Relaxed point defects in Mg2SeS (P4/mmm)

Each is one defect in a periodic cell, named by the atoms that it adds and removes. Nearby atoms may have rearranged, and its site needn't be the most stable one. Unless it was free, the lattice is the bulk crystal's, which may come from another functional.

Se in place of one Mg atom (Mg23S12Se13, charge -4), loosely relaxed in r2SCAN+rVV10:
48
Lattice="-3.7687 -7.5375 -5.3243 3.7687 -7.5375 5.3243 -7.5375 3.7687 5.3243" pbc="T T T"
Mg -3.477 -7.249 -4.604
S -4.659 -7.98 -2.669
Mg -5.753 -5.688 -2.668
Se -2.111 -6.478 -2.487
Mg -3.583 -7.306 -0.587
Mg -3.728 -3.773 -0.246
Se -5.571 -5.674 -0.078
Se -1.914 -1.903 -0.069
Se -1.796 -13.149 0.036
Mg -3.703 -11.215 0.037
Se -1.849 -9.275 -0.008
Mg -7.513 -3.695 0.022
Se -5.61 -1.859 0.029
Se -9.445 -5.56 0.052
Se -1.846 -5.425 0.468
S -6.986 -4.094 2.464
Mg -1.847 -2.5 2.548
S -0.194 -11.118 2.584
Mg -5.727 -9.479 2.578
Mg 1.841 -9.482 2.643
S -7.528 -7.555 2.597
Mg -5.649 -1.867 2.643
S -3.763 -11.305 2.659
Mg -1.85 -9.305 2.665
Mg -5.433 -5.873 2.653
Mg -9.363 -5.387 2.666
S -7.495 0.125 2.651
S -4.046 0.153 2.698
S -3.664 -7.551 2.757
S -3.774 -3.786 2.801
S 0.226 -3.768 2.793
S 0.058 -7.508 2.855
Mg -1.797 -5.814 2.869
Mg -7.868 -3.389 4.61
Se -5.593 -9.338 5.045
Mg -7.546 0.07 5.195
Mg -7.478 -7.485 5.33
Se -5.658 -5.628 5.342
Se -5.739 -1.861 5.307
Mg -3.76 0.015 5.27
Mg -3.791 -7.511 5.413
Mg 0.067 -7.52 5.423
Se -1.839 -5.597 5.385
Mg -3.809 -3.739 5.362
Se -1.917 -1.905 5.385
S -3.829 -3.768 7.896
Mg -2.008 -5.58 8.031
Mg -5.631 -1.942 8.001

Se in place of one Mg atom (Mg23S12Se13, charge +1, atomic moments summing to 0.7 μB), loosely relaxed in r2SCAN+rVV10:
48
Lattice="-3.7687 -7.5375 -5.3243 3.7687 -7.5375 5.3243 -7.5375 3.7687 5.3243" pbc="T T T"
S -3.806 -7.577 -2.785
Mg -5.69 -5.642 -2.658
Mg -3.8 -11.256 -0.002
Se -1.896 -9.443 -0.007
Se -5.688 -5.684 -0.012
Se -1.917 -5.706 -0.036
Se -9.46 -5.605 0.001
Mg -3.846 -3.841 -0.039
Mg -0.037 -3.791 -0.008
Mg -7.528 -3.722 0.003
Se -2.008 -2.043 -0.01
Se -0.007 -0.006 0.004
Mg -3.771 -7.546 0.175
S -3.756 -11.306 2.647
S -0.024 -11.341 2.634
S -7.544 -7.522 2.648
Mg -1.861 -5.656 2.643
Mg 1.865 -5.642 2.639
S -3.784 -3.789 2.631
Mg -5.666 -1.88 2.642
Mg -1.915 -1.919 2.624
Mg -9.381 -1.842 2.638
Mg 1.851 -9.458 2.678
Mg -5.621 -9.39 2.685
Mg -1.868 -9.429 2.672
S -3.749 -7.517 2.687
S 0.01 -7.544 2.659
Mg -9.397 -5.67 2.676
Mg -5.672 -5.649 2.672
S -7.546 -3.764 2.653
S 0.01 -3.786 2.666
S -7.509 0.035 2.68
S -3.78 0 2.666
Mg -3.762 -3.761 5.156
Se -1.88 -9.422 5.319
Se -5.533 -9.268 5.323
Mg -0.002 -7.584 5.31
Mg -7.501 -7.514 5.323
Se 1.927 -5.7 5.313
Se -1.84 -5.622 5.325
Mg -7.536 -3.768 5.319
Se -5.639 -1.86 5.32
Se -1.88 -1.883 5.315
Mg -3.73 -0.049 5.315
Mg -3.687 -7.465 5.355
Se -5.621 -5.602 5.351
Mg -1.848 -5.66 7.97
S -3.724 -3.727 8.086

Se in place of one Mg atom (Mg23S12Se13, charge -1, atomic moments summing to 0.7 μB), relaxed in r2SCAN+rVV10:
48
Lattice="-3.7687 -7.5375 -5.3243 3.7687 -7.5375 5.3243 -7.5375 3.7687 5.3243" pbc="T T T"
S -3.672 -8.078 -2.655
Mg -5.971 -5.628 -2.65
Se -3.408 -5.748 -2.647
Se -1.851 -13.189 0.004
Se -5.641 -9.433 0.016
Se -1.849 -9.443 0.017
Mg -3.723 -7.558 0.037
Se -9.362 -5.671 -0.027
Se -5.634 -5.663 0.003
Mg -11.241 -3.786 -0.018
Mg -3.73 -3.743 -0.01
Se -5.647 -1.871 0.021
Se -1.846 -1.86 0.004
Se -1.885 -5.652 0.069
Mg -7.551 -3.737 0.123
S -3.783 -11.284 2.649
S 0.027 -3.822 2.649
S -3.736 -0.038 2.65
S 0.053 -10.832 2.679
Mg -5.655 -9.409 2.656
Mg -1.936 -9.317 2.67
S -7.517 -7.568 2.653
S -3.763 -7.527 2.671
S 0.016 -7.47 2.659
Mg -9.217 -5.726 2.658
Mg -5.622 -5.634 2.666
Mg -1.846 -5.641 2.663
Mg 1.867 -5.649 2.656
S -7.421 -3.869 2.675
S -3.745 -3.748 2.661
Mg -1.95 -1.977 2.653
Mg -5.767 -1.886 2.665
S -7.43 0.098 2.669
Se -5.631 -9.415 5.223
Mg 0.023 -7.544 5.28
Se -5.608 -5.631 5.31
Se -1.853 -5.644 5.319
Mg -3.752 -3.766 5.305
Mg 0.03 -3.761 5.268
Mg -7.549 -3.749 5.263
Se -5.636 -1.882 5.312
Mg -7.545 -0.013 5.257
Mg -3.746 -0.017 5.312
Mg -7.475 -7.523 5.378
Mg -3.782 -7.549 5.436
Mg -1.9 -5.657 7.978
Mg -5.507 -5.601 7.983
S -3.762 -3.748 7.973

Se in place of one Mg atom (Mg23S12Se13, charge -3, atomic moments summing to 0.6 μB), loosely relaxed in r2SCAN+rVV10:
48
Lattice="-3.7687 -7.5375 -5.3243 3.7687 -7.5375 5.3243 -7.5375 3.7687 5.3243" pbc="T T T"
Mg -3.639 -7.415 -4.894
S -4.706 -7.632 -2.679
Mg -5.785 -5.473 -2.664
Se -2.161 -6.982 -2.607
Mg -3.625 -7.398 -0.417
Mg -7.501 -7.492 -0.099
Mg -3.723 -3.767 -0.083
Se -1.86 -13.122 -0.029
Mg -3.74 -11.242 0.013
Se -5.649 -9.4 0.025
Se -1.848 -9.382 0.037
Se -9.417 -5.614 -0.004
Se -5.616 -5.619 -0.02
Se -1.882 -1.86 -0.043
Mg 0.067 -11.302 0.117
Mg -7.555 -3.684 0.144
Se -1.814 -5.528 0.267
S -3.804 -11.277 2.646
Mg -5.66 -9.422 2.6
S -7.503 -7.516 2.612
Mg -5.464 -5.791 2.648
S -6.965 -3.901 2.618
Mg -1.88 -2.221 2.636
S -7.546 0.098 2.64
S -0.135 -11.193 2.669
Mg 1.856 -9.46 2.66
Mg -1.847 -9.35 2.675
S -3.692 -7.524 2.689
S 0.049 -7.496 2.746
Mg -9.255 -5.719 2.666
Mg -1.828 -5.692 2.743
S -3.682 -3.769 2.716
S 0.141 -3.699 2.717
Mg -5.689 -1.773 2.65
S -4.041 0.108 2.653
Mg -7.618 -3.65 5.023
Se -5.621 -9.345 5.097
Mg -7.55 0.041 5.193
Se -1.851 -9.38 5.322
Se -5.655 -5.615 5.346
Se -1.867 -5.598 5.32
Se -5.65 -1.825 5.331
Mg -3.786 -7.527 5.383
Mg 0.039 -7.5 5.376
Mg -3.779 -3.726 5.351
S -3.802 -3.746 7.93
Mg -2.013 -5.616 7.992
Mg -5.623 -1.908 7.984

Mg in place of one S atom (Mg25S11Se12, charge +2), loosely relaxed in r2SCAN+rVV10:
48
Lattice="-3.7687 -7.5375 -5.3243 3.7687 -7.5375 5.3243 -7.5375 3.7687 5.3243" pbc="T T T"
Mg -3.748 -7.536 -2.665
Mg -5.899 -5.416 -2.67
Se -5.624 -9.39 -0.072
Se -1.861 -13.206 0.016
Mg 0.005 -11.32 0.038
Se -1.913 -9.407 -0.027
Se -5.647 -5.688 -0.032
Se -1.915 -5.676 -0.025
Se -9.433 -5.618 0.028
Mg -3.787 -3.781 -0.034
Mg 0.013 -3.757 0.027
Se -5.651 -1.893 0.021
Se -1.862 -1.864 0.015
Mg -7.538 -3.756 0.05
Mg -3.777 -7.541 0.372
Mg 1.857 -9.393 2.638
Mg 1.861 -5.678 2.631
S 0.005 -3.727 2.642
Mg -2.134 -2.118 2.64
S -3.726 0.013 2.643
S -0.008 -11.35 2.672
S -3.834 -11.23 2.666
Mg -5.652 -9.425 2.659
Mg -1.864 -9.402 2.685
S -7.47 -7.62 2.65
S -0.003 -7.539 2.657
Mg -9.173 -5.906 2.661
Mg -5.682 -5.675 2.679
Mg -1.86 -5.682 2.678
S -7.588 -3.784 2.671
S -3.837 -3.848 2.65
Mg -5.65 -1.882 2.658
Mg -9.166 -1.64 2.676
S -7.468 0.084 2.663
S -3.77 -7.551 2.772
Mg -0.01 -7.532 5.32
Se -5.678 -5.675 5.328
Se -1.864 -5.633 5.312
Mg -7.532 -3.776 5.318
Mg -3.783 -3.787 5.281
Mg -0.009 -3.757 5.28
Se -5.66 -1.878 5.296
Mg -3.771 -0.015 5.266
Se -5.687 -9.458 5.391
Mg -3.757 -7.52 5.356
S -3.77 -3.757 7.868
Mg -1.853 -5.63 7.962
Mg -3.772 -3.769 10.27

Mg in place of one S atom (Mg25S11Se12, charge +4), loosely relaxed in r2SCAN+rVV10:
48
Lattice="-3.7687 -7.5375 -5.3243 3.7687 -7.5375 5.3243 -7.5375 3.7687 5.3243" pbc="T T T"
Mg -5.942 -5.436 -2.683
Mg -1.918 -7.49 -2.634
Mg -1.934 -4.614 -2.645
Se -2.012 -9.304 -0.41
Se -2.021 -5.781 -0.409
Se -5.658 -5.708 -0.096
Mg -0.042 -11.302 -0.004
Mg -3.879 -3.764 0.013
Mg -0.025 -3.787 -0.002
Se -1.923 -1.868 0
Mg -7.454 -3.758 0.098
Mg -3.889 -7.558 0.298
Se -9.5 -5.523 0.356
S -0.282 -11.141 2.604
Mg -5.678 -9.493 2.551
Mg 1.815 -9.141 2.646
S -0.118 -7.529 2.554
Mg -9.418 -6.615 2.628
Mg 1.798 -5.866 2.632
S -3.775 -3.924 2.599
S -0.19 -3.95 2.564
Mg -2.162 -2.119 2.609
S -3.897 -11.224 2.721
Mg -1.967 -9.328 2.749
S -7.373 -7.713 2.725
S -3.807 -7.599 2.74
Mg -5.646 -5.741 2.685
Mg -1.967 -5.732 2.717
S -7.156 -3.794 2.685
Mg -5.643 -1.802 2.684
S -3.742 0.033 2.676
S -7.384 0.189 2.766
Mg -3.8 -3.805 5.229
Se -1.872 -1.885 5.18
Se -1.903 -5.645 5.333
Se 1.845 -5.645 5.333
Mg -7.455 -3.782 5.258
Mg -0.083 -3.784 5.27
Se -5.633 -1.852 5.343
Mg -3.75 -0.018 5.285
Se -1.917 -9.375 5.369
Mg -3.741 -7.517 5.429
Mg -0.064 -7.515 5.358
Se -5.663 -5.738 5.39
Se -5.775 -9.582 5.791
Mg -1.856 -5.582 7.949
S -3.769 -3.747 7.938
Mg -3.873 -3.765 10.355

Mg in place of one S atom (Mg25S11Se12, charge -2, atomic moments summing to 0.6 μB), relaxed in r2SCAN+rVV10:
48
Lattice="-3.7687 -7.5375 -5.3243 3.7687 -7.5375 5.3243 -7.5375 3.7687 5.3243" pbc="T T T"
Mg -3.769 -7.539 -2.667
Mg -5.793 -5.66 -2.695
Mg -3.769 -3.813 -0.081
Se -1.939 -1.928 -0.1
Mg -0.016 -7.529 -0.014
Se -5.674 -5.631 0.036
Mg -7.559 -3.773 0.043
Mg -0.002 -11.352 0.067
Se -1.836 -9.452 0.071
Mg -3.718 -7.523 0.119
Se -1.831 -5.611 0.091
Mg -0.001 -3.726 0.073
S -0.041 -11.29 2.65
Mg 1.811 -9.473 2.634
Mg 1.843 -5.628 2.644
Mg -2.004 -1.865 2.617
S -3.966 -0.012 2.629
S -3.789 -11.31 2.655
Mg -5.654 -9.423 2.658
Mg -1.845 -9.449 2.672
S -7.52 -7.536 2.661
S -3.74 -7.506 2.682
S -0.001 -7.538 2.658
Mg -9.282 -5.649 2.687
Mg -5.613 -5.645 2.662
Mg -1.812 -5.603 2.682
S -7.343 -3.759 2.687
S -3.73 -3.755 2.662
S 0.04 -3.787 2.666
Mg -9.304 -1.905 2.699
Mg -5.654 -1.885 2.659
S -7.578 -0.015 2.654
Se 1.834 -5.624 5.245
Mg 0 -3.725 5.249
Se -5.63 -9.403 5.254
Se -1.893 -9.427 5.303
Mg -3.772 -7.547 5.32
Mg 0.015 -7.547 5.33
Se -5.642 -5.65 5.32
Se -1.898 -5.658 5.32
Mg -3.769 -3.761 5.32
Se -5.647 -1.881 5.338
Mg -3.75 0.003 5.272
Se -5.635 1.861 5.281
Se -1.91 -1.905 5.386
Mg -1.927 -5.662 7.979
S -3.8 -3.801 7.958
Mg -3.821 -3.784 10.52

Mg in place of one S atom (Mg25S11Se12, charge -4), loosely relaxed in r2SCAN+rVV10:
48
Lattice="-3.7687 -7.5375 -5.3243 3.7687 -7.5375 5.3243 -7.5375 3.7687 5.3243" pbc="T T T"
Mg -1.915 -9.468 -2.679
Mg -3.77 -7.545 -2.662
Mg -5.614 -5.612 -2.657
Mg -1.929 -5.628 -2.642
Mg -3.744 -11.248 -0.08
Mg -3.778 -3.823 -0.069
Se -1.949 -1.961 -0.097
Mg -3.771 -7.492 -0.014
Mg -0.061 -7.511 -0.033
Mg 0.002 -0.038 0.017
Mg -0.025 -11.364 0.07
Se -1.825 -9.46 0.085
Se -5.735 -5.568 0.101
Se -1.819 -5.573 0.087
Mg -7.606 -3.748 0.099
Mg 0.008 -3.712 0.063
S -7.538 -7.515 2.647
S -3.731 -7.47 2.623
Mg 1.86 -5.671 2.648
Mg -1.849 -1.921 2.632
S -3.89 -0.066 2.608
S -7.609 -0.027 2.625
S -3.77 -11.331 2.664
S -0.033 -11.183 2.656
Mg -5.654 -9.425 2.658
Mg -1.862 -9.41 2.668
Mg 1.824 -9.44 2.655
S -0.001 -7.539 2.656
Mg -5.643 -5.595 2.679
Mg -1.824 -5.639 2.661
S 0.032 -3.896 2.658
S -7.42 -3.705 2.704
S -3.702 -3.747 2.688
Mg -5.656 -1.885 2.66
Se -5.596 -9.339 5.207
Se 1.827 -5.615 5.23
Mg -3.702 -0.02 5.214
Se -5.575 1.802 5.213
Se -1.893 -9.415 5.302
Mg 0.06 -7.563 5.347
Mg -3.756 -7.523 5.275
Se -1.875 -5.66 5.316
Se -5.666 -5.646 5.325
Se -5.647 -1.89 5.342
Mg -3.786 -3.782 5.368
Se -1.944 -1.969 5.433
Mg -1.897 -5.716 7.961
S -3.808 -3.836 8.018

Mg in place of one S atom (Mg25S11Se12, charge +3, atomic moments summing to 0.3 μB), loosely relaxed in r2SCAN+rVV10:
48
Lattice="-3.7687 -7.5375 -5.3243 3.7687 -7.5375 5.3243 -7.5375 3.7687 5.3243" pbc="T T T"
Mg -5.849 -5.509 -2.671
Mg -2.298 -7.477 -2.637
Se -1.993 -5.728 -0.29
Se -1.984 -9.37 -0.24
Se -5.668 -5.697 -0.052
Mg -0.033 -11.31 0
Mg -3.863 -3.759 0.014
Mg -0.01 -3.779 -0.006
Se -1.918 -1.884 -0.005
Mg -7.492 -3.767 0.074
Se -9.46 -5.594 0.206
Mg -3.887 -7.56 0.265
S -0.206 -11.17 2.627
Mg -5.65 -9.489 2.635
Mg 1.832 -9.177 2.648
S -0.088 -7.523 2.586
Mg -9.375 -6.473 2.636
Mg 1.829 -5.823 2.635
S -3.807 -3.856 2.621
S -0.14 -3.896 2.587
Mg -2.08 -2.045 2.631
S -3.848 -11.249 2.699
Mg -1.951 -9.35 2.69
S -7.398 -7.709 2.7
S -3.798 -7.573 2.725
Mg -5.691 -5.69 2.677
Mg -1.955 -5.7 2.684
S -7.407 -3.815 2.677
Mg -5.67 -1.877 2.664
Mg -9.411 -0.946 2.665
S -3.729 0.019 2.663
S -7.383 0.17 2.718
Se -1.882 -1.892 5.236
Mg -0.063 -7.529 5.348
Se 1.854 -5.659 5.332
Se -1.898 -5.64 5.323
Mg -7.504 -3.782 5.274
Mg -3.787 -3.795 5.26
Mg -0.067 -3.787 5.305
Se -5.65 -1.875 5.321
Mg -3.758 -0.031 5.262
Se -1.924 -9.399 5.353
Mg -3.739 -7.513 5.373
Se -5.665 -5.706 5.365
Se -5.722 -9.509 5.63
Mg -1.831 -5.595 7.975
S -3.762 -3.752 7.955
Mg -3.856 -3.78 10.416

Mg in place of one S atom (Mg25S11Se12, charge +1, atomic moments summing to 0.3 μB), relaxed in r2SCAN+rVV10:
48
Lattice="-3.7687 -7.5375 -5.3243 3.7687 -7.5375 5.3243 -7.5375 3.7687 5.3243" pbc="T T T"
Mg -3.766 -7.535 -2.669
Mg -5.917 -5.532 -2.713
Se -5.622 -9.371 -0.056
Mg -3.78 -3.804 -0.059
Se -1.911 -1.889 -0.058
Mg 0.009 -11.343 0.048
Se -1.867 -9.425 0.032
Se -5.633 -5.705 -0.045
Se -1.86 -5.65 0.05
Se -9.445 -5.603 0.038
Mg -7.529 -3.77 0.037
Se -5.655 -1.9 0.002
Mg 0.01 -3.735 0.051
Mg -3.711 -7.538 0.332
Mg 1.83 -9.44 2.627
Mg 1.851 -5.637 2.628
S -3.774 -3.803 2.647
Mg -2.116 -1.977 2.602
S -3.879 0.019 2.644
S -0.028 -11.407 2.66
S -3.828 -11.265 2.66
Mg -5.654 -9.423 2.658
Mg -1.853 -9.44 2.688
S -7.481 -7.581 2.656
S -0.001 -7.539 2.658
Mg -9.16 -5.778 2.705
Mg -5.629 -5.666 2.665
Mg -1.831 -5.635 2.689
S -7.428 -3.789 2.672
S 0.027 -3.671 2.655
Mg -5.653 -1.886 2.658
Mg -9.188 -1.79 2.716
S -7.533 0.034 2.668
S -3.768 -7.548 2.76
Mg -0.019 -7.534 5.312
Se -5.661 -5.677 5.329
Se 1.864 -5.652 5.284
Se -1.879 -5.631 5.312
Mg -7.521 -3.774 5.328
Mg -3.771 -3.766 5.277
Mg -0.012 -3.734 5.267
Se -5.655 -1.87 5.314
Mg -3.78 0 5.279
Se -5.687 -9.475 5.374
Mg -3.769 -7.542 5.363
S -3.772 -3.76 7.879
Mg -1.91 -5.641 7.975
Mg -3.831 -3.771 10.306

Mg in place of one S atom (Mg25S11Se12, charge -1, atomic moments summing to 0.3 μB), relaxed in r2SCAN+rVV10:
48
Lattice="-3.7687 -7.5375 -5.3243 3.7687 -7.5375 5.3243 -7.5375 3.7687 5.3243" pbc="T T T"
Mg -3.77 -7.539 -2.667
Mg -5.865 -5.616 -2.698
Mg -3.767 -3.807 -0.076
Se -1.844 -9.443 0.05
Mg -0.004 -7.535 0.028
Se -5.671 -5.652 0.01
Se -1.852 -5.631 0.041
Mg -7.54 -3.766 0.008
Se -1.919 -1.909 -0.049
Mg -0.002 -11.35 0.071
Mg -0.004 -3.733 0.068
Mg -3.736 -7.546 0.18
S -3.802 -11.288 2.646
Mg 1.839 -5.61 2.648
Mg -2.086 -1.91 2.644
S -3.91 -0.014 2.626
S -0.021 -11.335 2.659
Mg -1.84 -9.466 2.669
Mg 1.827 -9.474 2.65
Mg -5.654 -9.423 2.657
S -7.505 -7.557 2.67
S -3.739 -7.512 2.696
S -0.001 -7.538 2.658
Mg -9.211 -5.691 2.689
Mg -5.615 -5.66 2.665
Mg -1.829 -5.602 2.666
S -7.398 -3.756 2.691
S -3.765 -3.781 2.662
S 0.019 -3.742 2.658
Mg -9.222 -1.861 2.673
Mg -5.655 -1.885 2.658
S -7.544 0.011 2.654
Mg 0 -3.726 5.246
Se -5.621 -9.404 5.273
Se -1.887 -9.425 5.307
Mg -3.76 -7.534 5.319
Mg 0.002 -7.542 5.288
Se -5.656 -5.658 5.326
Se -1.883 -5.65 5.314
Se 1.842 -5.633 5.266
Mg -3.779 -3.774 5.321
Se -5.652 -1.883 5.333
Mg -3.767 -0.005 5.308
Se -5.637 1.881 5.304
Se -1.918 -1.904 5.366
S -3.8 -3.796 7.943
Mg -1.923 -5.648 7.974
Mg -3.803 -3.762 10.459

Mg in place of one S atom (Mg25S11Se12, charge -3, atomic moments summing to 0.3 μB), relaxed in r2SCAN+rVV10:
48
Lattice="-3.7687 -7.5375 -5.3243 3.7687 -7.5375 5.3243 -7.5375 3.7687 5.3243" pbc="T T T"
Mg -3.77 -7.541 -2.664
Mg -5.676 -5.612 -2.621
Mg -1.868 -5.622 -2.586
Mg -3.79 -3.82 -0.089
Se -1.959 -1.971 -0.137
Mg -3.74 -11.277 -0.044
Mg -0.03 -11.336 0.035
Se -1.859 -9.421 0.048
Mg -0.04 -7.512 -0.034
Mg -3.756 -7.424 0.052
Se -5.734 -5.57 0.117
Se -1.81 -5.567 0.128
Mg -7.601 -3.746 0.103
Mg 0.02 -3.718 0.082
S -0.046 -11.211 2.623
Mg 1.822 -9.453 2.62
Mg -9.397 -5.697 2.61
Mg -1.906 -1.92 2.576
S -3.925 -0.065 2.608
S -7.587 -0.009 2.641
S -3.784 -11.318 2.655
Mg -5.654 -9.424 2.658
Mg -1.871 -9.416 2.652
S -7.525 -7.528 2.659
S -3.751 -7.489 2.669
S -0.001 -7.539 2.657
Mg 1.868 -5.663 2.664
Mg -5.652 -5.604 2.691
Mg -1.822 -5.624 2.696
S 0.045 -3.866 2.692
S -3.722 -3.762 2.674
S -7.385 -3.706 2.705
Mg -5.655 -1.886 2.659
Mg -3.708 -0.023 5.211
Se -5.574 1.802 5.199
Se -5.644 -9.389 5.253
Se -1.901 -9.42 5.29
Mg 0.04 -7.563 5.348
Mg -3.781 -7.55 5.319
Se -1.894 -5.669 5.323
Se 1.859 -5.655 5.268
Se -5.647 -5.639 5.318
Mg -3.76 -3.757 5.322
Mg -7.552 3.656 5.268
Se -5.638 -1.886 5.352
Se -1.896 -1.919 5.387
Mg -1.889 -5.705 7.95
S -3.788 -3.817 7.971

Mg in place of one Se atom (Mg25S12Se11, charge +2), loosely relaxed in r2SCAN+rVV10:
48
Lattice="-3.7687 -7.5375 -5.3243 3.7687 -7.5375 5.3243 -7.5375 3.7687 5.3243" pbc="T T T"
S -3.761 -7.516 -2.678
Mg -1.883 -9.4 -2.626
Mg -5.65 -5.667 -2.635
Se -1.699 -13.188 0.027
Se -1.998 -9.314 0.025
Mg -0.018 -7.482 0
Mg -3.807 -7.437 -0.045
Se -9.405 -5.671 0.041
Se -5.719 -5.67 0.027
Se -1.899 -5.639 -0.002
Mg -3.858 -3.833 0.046
Mg -7.61 -3.711 0.023
Se -2.003 -1.981 -0.002
Se -5.72 -1.89 0.024
Mg -0.164 -0.372 0.204
Mg -0.188 -10.923 0.268
Mg -5.286 -9.445 2.238
S -3.719 -11.308 2.645
S 0.054 -3.777 2.647
Mg -9.409 -1.879 2.617
Mg -1.92 -1.943 2.603
S -3.765 0.007 2.613
S -0.002 -11.308 2.697
Mg -1.856 -9.374 2.726
Mg 1.891 -9.441 2.699
S -3.753 -7.54 2.691
S 0.051 -7.533 2.689
Mg -5.653 -5.658 2.693
Mg -1.848 -5.648 2.655
S -7.566 -3.772 2.667
S -3.789 -3.802 2.655
Mg -5.644 -1.891 2.669
S -7.55 0.008 2.651
S -7.384 -7.633 2.858
Mg -6.544 -9.387 4.594
Mg 0.034 -3.804 5.243
Se -1.893 -1.878 5.162
Mg -3.77 -0.021 5.222
Mg -0.03 -7.537 5.321
Se -1.859 -5.634 5.326
Mg -3.746 -3.771 5.253
Se -5.614 -1.893 5.345
Mg -7.539 -0.051 5.306
Mg -3.79 -7.559 5.351
Se -5.635 -5.647 5.391
Mg -1.848 -5.655 7.988
Mg -5.628 -1.883 7.988
S -3.595 -3.669 8.164

Mg in place of one Se atom (Mg25S12Se11, charge +4), loosely relaxed in r2SCAN+rVV10:
48
Lattice="-3.7687 -7.5375 -5.3243 3.7687 -7.5375 5.3243 -7.5375 3.7687 5.3243" pbc="T T T"
S -3.245 -6.948 -3.189
Mg -5.573 -5.56 -2.714
Se -1.681 -13.035 -0.05
Se -1.985 -9.197 -0.11
Se -5.579 -5.773 -0.119
Mg -7.365 -3.993 -0.059
Mg -3.719 -11.248 -0.029
Mg -3.812 -3.802 0.034
Mg -0.017 -3.795 0.077
Se -5.775 -1.916 0.054
Se -1.893 -1.899 0.06
Se -1.899 -5.654 0.218
Mg 0.085 -7.672 0.339
Mg -3.811 -7.491 0.276
Mg -5.677 -9.497 2.379
S -7.5 -7.69 2.377
Mg -9.516 -5.486 2.427
S -7.343 -4.094 2.516
S -7.851 -0.294 2.518
Mg -5.57 -5.809 2.598
S 0.081 -3.646 2.647
Mg -2.055 -2.088 2.616
Mg -5.568 -2.009 2.612
S -3.728 -0.011 2.576
S -3.813 -11.239 2.674
Mg -1.979 -9.344 2.689
S -3.779 -3.906 2.699
Mg 1.807 -9.404 2.772
S -3.869 -7.665 2.794
S 0.035 -7.472 2.782
Mg -1.74 -5.561 2.755
S -0.233 -11.031 2.882
Mg -8.761 -2.436 3.277
Mg -7.965 -7.192 4.597
Mg -3.778 -0.043 5.147
Se -5.722 -2.011 5.22
Se -1.835 -1.867 5.151
Se -5.677 1.859 5.154
Mg -3.549 -7.439 5.325
Se -1.814 -5.608 5.341
Mg -3.724 -3.746 5.286
Mg -0.009 -7.586 5.352
Se -5.796 -6.082 5.367
Mg -6.356 -8.39 6.791
Mg -1.722 -5.557 7.923
S -3.773 -3.827 7.924
Mg -5.652 -1.879 7.898
Mg -3.867 -3.891 10.453

Mg in place of one Se atom (Mg25S12Se11, charge -2, atomic moments summing to 0.6 μB), relaxed in r2SCAN+rVV10:
48
Lattice="-3.7687 -7.5375 -5.3243 3.7687 -7.5375 5.3243 -7.5375 3.7687 5.3243" pbc="T T T"
Mg -3.816 -7.578 -5.143
Mg -5.637 -5.68 -2.674
S -3.875 -7.637 -2.531
Se -1.876 -5.616 -0.072
Mg -7.578 -3.657 -0.086
Se -1.921 -9.416 -0.02
Mg -7.556 -7.527 0.02
Mg -3.798 -7.503 -0.012
Se -5.692 -5.614 -0.008
Se -5.579 -1.855 0.024
Se -1.885 -1.878 0.009
Mg -3.782 -3.766 0.052
Mg -0.111 -11.257 0.264
S -3.687 -11.4 2.519
S -3.682 -7.442 2.506
Mg -5.431 -9.463 2.587
S -7.582 -7.511 2.583
S 0.001 -7.526 2.625
Mg -9.373 -5.66 2.636
Mg -1.853 -5.648 2.604
S -0.017 -3.782 2.636
Mg -9.475 -1.882 2.559
Mg -1.91 -9.38 2.681
Mg -5.706 -5.705 2.665
S -7.514 -3.789 2.697
S -3.778 -3.769 2.671
Mg -5.701 -1.876 2.662
Mg -1.924 -1.912 2.675
S -7.507 0.04 2.7
S -3.79 -0.011 2.686
S -0.097 -11.2 2.808
Mg -5.812 -9.37 5.19
Mg -3.78 -7.6 5.317
Mg -0.015 -7.525 5.32
Se -1.935 -5.685 5.28
Se 1.801 -5.684 5.294
Se -5.69 -5.65 5.308
Mg -7.548 -3.768 5.297
Mg -0.026 -3.808 5.262
Se -5.668 -1.885 5.317
Se -1.922 -1.927 5.318
Mg -7.523 0.021 5.293
Se -5.647 1.88 5.306
Mg -3.816 -3.806 5.356
S -3.808 -3.825 7.925
Mg -5.63 -5.655 7.973
Mg -1.91 -5.624 7.973
Mg -5.54 -1.903 7.988

Mg in place of one Se atom (Mg25S12Se11, charge -4), loosely relaxed in r2SCAN+rVV10:
48
Lattice="-3.7687 -7.5375 -5.3243 3.7687 -7.5375 5.3243 -7.5375 3.7687 5.3243" pbc="T T T"
Mg -5.576 -5.661 -2.716
S -3.887 -7.656 -2.534
Se -1.869 -5.598 -0.11
Se -1.925 -9.43 -0.019
Mg -3.806 -7.5 -0.033
Mg -0.007 -7.529 0.014
Se -5.695 -5.588 -0.017
Mg -11.254 -3.817 0.012
Mg -3.777 -3.741 0.013
Mg -7.717 -3.576 0.034
Se -1.848 -1.858 0.003
Mg -0.043 -11.232 0.137
Se -5.572 -1.849 0.051
S -3.683 -11.416 2.511
S -7.64 -7.458 2.51
S -3.686 -7.437 2.465
Mg -9.275 -1.866 2.477
S -0.016 -7.518 2.618
Mg -1.865 -5.661 2.6
Mg -9.389 -5.588 2.614
S -0.032 -3.79 2.64
Mg -5.501 -9.489 2.708
Mg -1.949 -9.386 2.71
Mg -5.699 -5.764 2.681
S -3.761 -3.769 2.665
Mg -5.689 -1.865 2.678
Mg -1.913 -1.901 2.69
S -3.764 -0.023 2.693
S -0.118 -11.164 2.784
S -7.441 -3.826 2.787
S -7.435 0.084 2.803
Mg -5.868 -9.362 5.237
Mg -0.028 -7.527 5.318
Se -1.997 -5.733 5.287
Se 1.768 -5.699 5.269
Se -5.694 -5.571 5.304
Mg -3.831 -3.811 5.314
Mg -0.052 -3.843 5.284
Se -5.668 -1.885 5.33
Mg -7.494 0.03 5.344
Mg -3.781 -0.001 5.308
Se -5.609 1.812 5.305
Se -1.934 -1.945 5.367
Mg -3.913 -7.675 5.456
S -3.864 -3.89 7.846
Mg -5.654 -5.708 7.944
Mg -1.888 -5.585 7.993
Mg -5.492 -1.91 7.992
